Relaxed structures: Fm-3m CaO(100) on F-43m GaN(110)

6 cells of CaO(100) on 5 of GaN(110), with [01-3] along [1-11]; the film is strained by +4.9% and −1.1% in the plane and −0.6% along its normal. The learned potential PET-MAD placed the film on the substrate, for up to three pairs of terminations. DFT then relaxed up to 6 Å on each side of the interface, with the rest of the substrate held and the rest of the film rigid, and the same atoms of each slab alone.

The interface (48 Ca, 60 Ga, 60 N and 48 O atoms), relaxed in r2SCAN+rVV10:
216
Lattice="-6.359 4.4965 0 -3.1795 -8.993 0 0 0 50.4" pbc="T T F"
N -6.356 -5.631 6.938
N -3.177 -5.631 6.938
N -6.356 -1.135 6.938
N -3.177 -1.135 6.938
N -6.356 3.362 6.938
Ga -4.767 -6.527 7.166
Ga -7.947 -2.031 7.166
Ga -4.767 -2.031 7.166
Ga -1.588 -2.031 7.166
Ga -4.767 2.466 7.166
Ga -3.178 -8.978 8.496
Ga -6.357 -4.481 8.496
Ga -3.178 -4.481 8.496
N -7.947 -3.381 8.536
N -4.768 -3.381 8.536
N -1.588 -3.381 8.536
Ga -6.357 0.015 8.496
Ga -3.178 0.015 8.496
N -4.768 1.116 8.536
N -1.588 1.116 8.536
Ga -4.768 -6.735 10.148
N -6.358 -5.611 10.12
N -3.179 -5.611 10.12
Ga -7.948 -2.239 10.148
Ga -4.768 -2.239 10.148
Ga -1.589 -2.239 10.148
N -6.358 -1.115 10.12
N -3.179 -1.115 10.12
Ga -4.768 2.258 10.148
N -6.358 3.382 10.12
Ga -6.359 -4.497 11.713
Ga -3.18 -4.497 11.713
N -7.949 -3.372 11.713
N -4.769 -3.372 11.713
N -1.59 -3.372 11.713
Ga -6.359 0 11.713
Ga -3.18 0 11.713
Ga 0 0 11.713
N -4.769 1.124 11.713
N -1.59 1.124 11.713
Ga -4.769 -6.745 13.303
N -6.359 -5.621 13.303
N -3.18 -5.621 13.303
Ga -7.949 -2.248 13.303
Ga -4.769 -2.248 13.303
Ga -1.59 -2.248 13.303
N -6.359 -1.124 13.303
N -3.18 -1.124 13.303
Ga -4.769 2.248 13.303
N -6.359 3.372 13.303
Ga -6.359 -4.497 14.893
Ga -3.18 -4.497 14.893
N -7.949 -3.372 14.893
N -4.769 -3.372 14.893
N -1.59 -3.372 14.893
Ga -6.359 0 14.893
Ga -3.18 0 14.893
Ga 0 0 14.893
N -4.769 1.124 14.893
N -1.59 1.124 14.893
Ga -4.769 -6.745 16.483
N -6.359 -5.621 16.483
N -3.18 -5.621 16.483
Ga -7.949 -2.248 16.483
Ga -4.769 -2.248 16.483
Ga -1.59 -2.248 16.483
N -6.359 -1.124 16.483
N -3.18 -1.124 16.483
Ga -4.769 2.248 16.483
N -6.359 3.372 16.483
Ga -6.359 -4.497 18.073
Ga -3.18 -4.497 18.073
N -7.949 -3.372 18.073
N -4.769 -3.372 18.073
N -1.59 -3.372 18.073
Ga -6.359 0 18.073
Ga -3.18 0 18.073
Ga 0 0 18.073
N -4.769 1.124 18.073
N -1.59 1.124 18.073
N -3.173 -1.141 19.637
Ga -4.767 -6.74 19.659
N -6.364 -5.623 19.65
N -3.184 -5.613 19.674
Ga -4.765 -2.261 19.67
Ga -1.578 -2.257 19.655
Ga -7.957 -2.244 19.663
N -6.354 -1.136 19.662
Ga -4.779 2.254 19.652
N -6.362 3.381 19.67
N -4.775 -7.852 21.25
Ga -6.361 -4.47 21.205
N -1.582 -3.398 21.223
Ga -6.356 -0.029 21.246
Ga -3.18 0.008 21.171
N -4.775 1.116 21.232
Ga -3.181 -8.972 21.263
Ga -3.18 -4.498 21.281
N -7.95 -3.35 21.252
N -4.766 -3.364 21.268
N -6.356 -5.607 22.793
Ga -1.596 -2.261 22.798
N -3.192 -1.173 22.765
Ga -4.755 2.301 22.804
N -6.377 3.34 22.829
Ga -4.74 -6.688 22.865
N -3.157 -5.594 22.909
Ga -7.988 -2.263 22.91
Ga -4.769 -2.293 22.934
N -6.353 -1.139 22.918
Ga -3.126 0.235 23.995
Ga -6.427 -4.287 24.185
Ga -6.301 0.323 24.2
N -4.767 -7.843 24.387
N -8.067 -3.459 24.422
N -1.564 -3.305 24.386
Ga -0.118 -0.044 24.427
N -4.667 1.18 24.407
Ga -3.096 -4.429 24.515
N -4.782 -3.473 24.479
O -0.508 -0.565 26.29
O -2.762 -4.978 26.371
Ca -3.522 -7.15 26.589
Ca -1.644 -2.607 26.68
Ca -7.917 -5.633 26.884
Ca -4.91 -4.078 26.93
Ca -6.448 -1.344 26.915
Ca -3.629 0.453 26.887
O -5.727 -6.392 27.019
O -4.052 -1.786 27.022
O -5.875 0.905 27.034
O -7.088 -3.507 27.126
O -3.342 -7.178 29.183
O -1.731 -2.655 29.217
O -3.273 0.342 29.239
O -4.989 3.32 29.247
Ca -5.671 -6.409 29.257
Ca -2.542 -4.926 29.251
O -4.79 -4.176 29.294
Ca -7.347 -3.423 29.285
Ca -4.054 -1.908 29.257
O -6.594 -1.178 29.258
Ca -0.928 -0.413 29.258
Ca -5.792 1.072 29.263
Ca -3.326 -7.166 31.619
O -5.711 -6.417 31.619
O -2.531 -4.918 31.619
Ca -4.916 -4.168 31.619
O -7.3 -3.419 31.619
Ca -1.736 -2.67 31.619
O -4.121 -1.92 31.619
Ca -6.505 -1.171 31.619
O -0.941 -0.421 31.619
Ca -3.326 0.328 31.619
O -5.711 1.077 31.619
Ca -4.916 3.326 31.619
O -3.326 -7.166 34
Ca -5.711 -6.417 34
Ca -2.531 -4.918 34
O -4.916 -4.168 34
Ca -7.3 -3.419 34
O -1.736 -2.67 34
Ca -4.121 -1.92 34
O -6.505 -1.171 34
Ca -0.941 -0.421 34
O -3.326 0.328 34
Ca -5.711 1.077 34
O -4.916 3.326 34
Ca -3.326 -7.166 36.381
O -5.711 -6.417 36.381
O -2.531 -4.918 36.381
Ca -4.916 -4.168 36.381
O -7.3 -3.419 36.381
Ca -1.736 -2.67 36.381
O -4.121 -1.92 36.381
Ca -6.505 -1.171 36.381
O -0.941 -0.421 36.381
Ca -3.326 0.328 36.381
O -5.711 1.077 36.381
Ca -4.916 3.326 36.381
O -3.326 -7.166 38.762
Ca -5.711 -6.417 38.762
Ca -2.531 -4.918 38.762
O -4.916 -4.168 38.762
Ca -7.3 -3.419 38.762
O -1.736 -2.67 38.762
Ca -4.121 -1.92 38.762
O -6.505 -1.171 38.762
Ca -0.941 -0.421 38.762
O -3.326 0.328 38.762
Ca -5.711 1.077 38.762
O -4.916 3.326 38.762
Ca -3.322 -7.168 41.136
O -5.715 -6.416 41.128
O -2.535 -4.917 41.128
Ca -4.912 -4.171 41.136
O -7.305 -3.418 41.128
Ca -1.733 -2.672 41.136
O -4.125 -1.919 41.128
Ca -6.502 -1.173 41.136
O -0.946 -0.421 41.128
Ca -3.322 0.326 41.136
O -5.715 1.078 41.128
Ca -4.912 3.324 41.136
O -3.327 -7.168 43.449
O -4.917 -4.171 43.449
O -1.738 -2.672 43.449
O -6.507 -1.173 43.449
O -3.327 0.326 43.449
O -4.917 3.323 43.449
Ca -5.709 -6.42 43.475
Ca -2.53 -4.921 43.475
Ca -7.299 -3.422 43.475
Ca -4.12 -1.923 43.475
Ca -0.94 -0.424 43.475
Ca -5.709 1.075 43.475

The strained slab of Fm-3m CaO(100) alone (48 Ca and 48 O atoms), relaxed in r2SCAN+rVV10:
96
Lattice="-6.359 4.4965 0 -3.1795 -8.993 0 0 0 30.24" pbc="T T F"
Ca -3.323 -7.162 6.846
Ca -4.913 -4.165 6.846
Ca -1.733 -2.666 6.846
Ca -6.502 -1.167 6.846
Ca -3.323 0.332 6.846
Ca -4.913 3.329 6.846
O -5.709 -6.413 6.864
O -2.53 -4.914 6.864
O -7.299 -3.415 6.864
O -4.12 -1.916 6.864
O -0.94 -0.417 6.864
O -5.709 1.081 6.864
O -3.324 -7.162 9.171
Ca -5.708 -6.413 9.181
Ca -2.528 -4.914 9.181
O -4.914 -4.164 9.171
Ca -7.298 -3.415 9.181
O -1.734 -2.665 9.171
Ca -4.118 -1.916 9.181
O -6.504 -1.166 9.171
Ca -0.939 -0.417 9.181
O -3.324 0.332 9.171
Ca -5.708 1.081 9.181
O -4.914 3.33 9.171
Ca -3.324 -7.161 11.549
O -5.708 -6.412 11.549
O -2.529 -4.913 11.549
Ca -4.913 -4.163 11.549
O -7.298 -3.414 11.549
Ca -1.734 -2.665 11.549
O -4.119 -1.915 11.549
Ca -6.503 -1.166 11.549
O -0.939 -0.416 11.549
Ca -3.324 0.333 11.549
O -5.708 1.082 11.549
Ca -4.913 3.331 11.549
O -3.324 -7.161 13.93
Ca -5.708 -6.412 13.93
Ca -2.529 -4.913 13.93
O -4.913 -4.163 13.93
Ca -7.298 -3.414 13.93
O -1.734 -2.665 13.93
Ca -4.119 -1.915 13.93
O -6.503 -1.166 13.93
Ca -0.939 -0.416 13.93
O -3.324 0.333 13.93
Ca -5.708 1.082 13.93
O -4.913 3.331 13.93
Ca -3.324 -7.161 16.311
O -5.708 -6.412 16.311
O -2.529 -4.913 16.311
Ca -4.913 -4.163 16.311
O -7.298 -3.414 16.311
Ca -1.734 -2.665 16.311
O -4.119 -1.915 16.311
Ca -6.503 -1.166 16.311
O -0.939 -0.416 16.311
Ca -3.324 0.333 16.311
O -5.708 1.082 16.311
Ca -4.913 3.331 16.311
O -3.324 -7.161 18.692
Ca -5.708 -6.412 18.692
Ca -2.529 -4.913 18.692
O -4.913 -4.163 18.692
Ca -7.298 -3.414 18.692
O -1.734 -2.665 18.692
Ca -4.119 -1.915 18.692
O -6.503 -1.166 18.692
Ca -0.939 -0.416 18.692
O -3.324 0.333 18.692
Ca -5.708 1.082 18.692
O -4.913 3.331 18.692
Ca -3.32 -7.163 21.065
O -5.713 -6.411 21.058
O -2.533 -4.912 21.058
Ca -4.91 -4.166 21.065
O -7.302 -3.413 21.058
Ca -1.73 -2.667 21.065
O -4.123 -1.915 21.058
Ca -6.5 -1.168 21.065
O -0.943 -0.416 21.058
Ca -3.32 0.331 21.065
O -5.713 1.083 21.058
Ca -4.91 3.328 21.065
O -3.325 -7.163 23.378
Ca -5.707 -6.415 23.405
Ca -2.528 -4.916 23.405
O -4.915 -4.166 23.378
Ca -7.297 -3.417 23.405
O -1.735 -2.667 23.378
Ca -4.117 -1.918 23.405
O -6.505 -1.168 23.378
Ca -0.938 -0.419 23.405
O -3.325 0.331 23.378
Ca -5.707 1.079 23.405
O -4.915 3.328 23.378
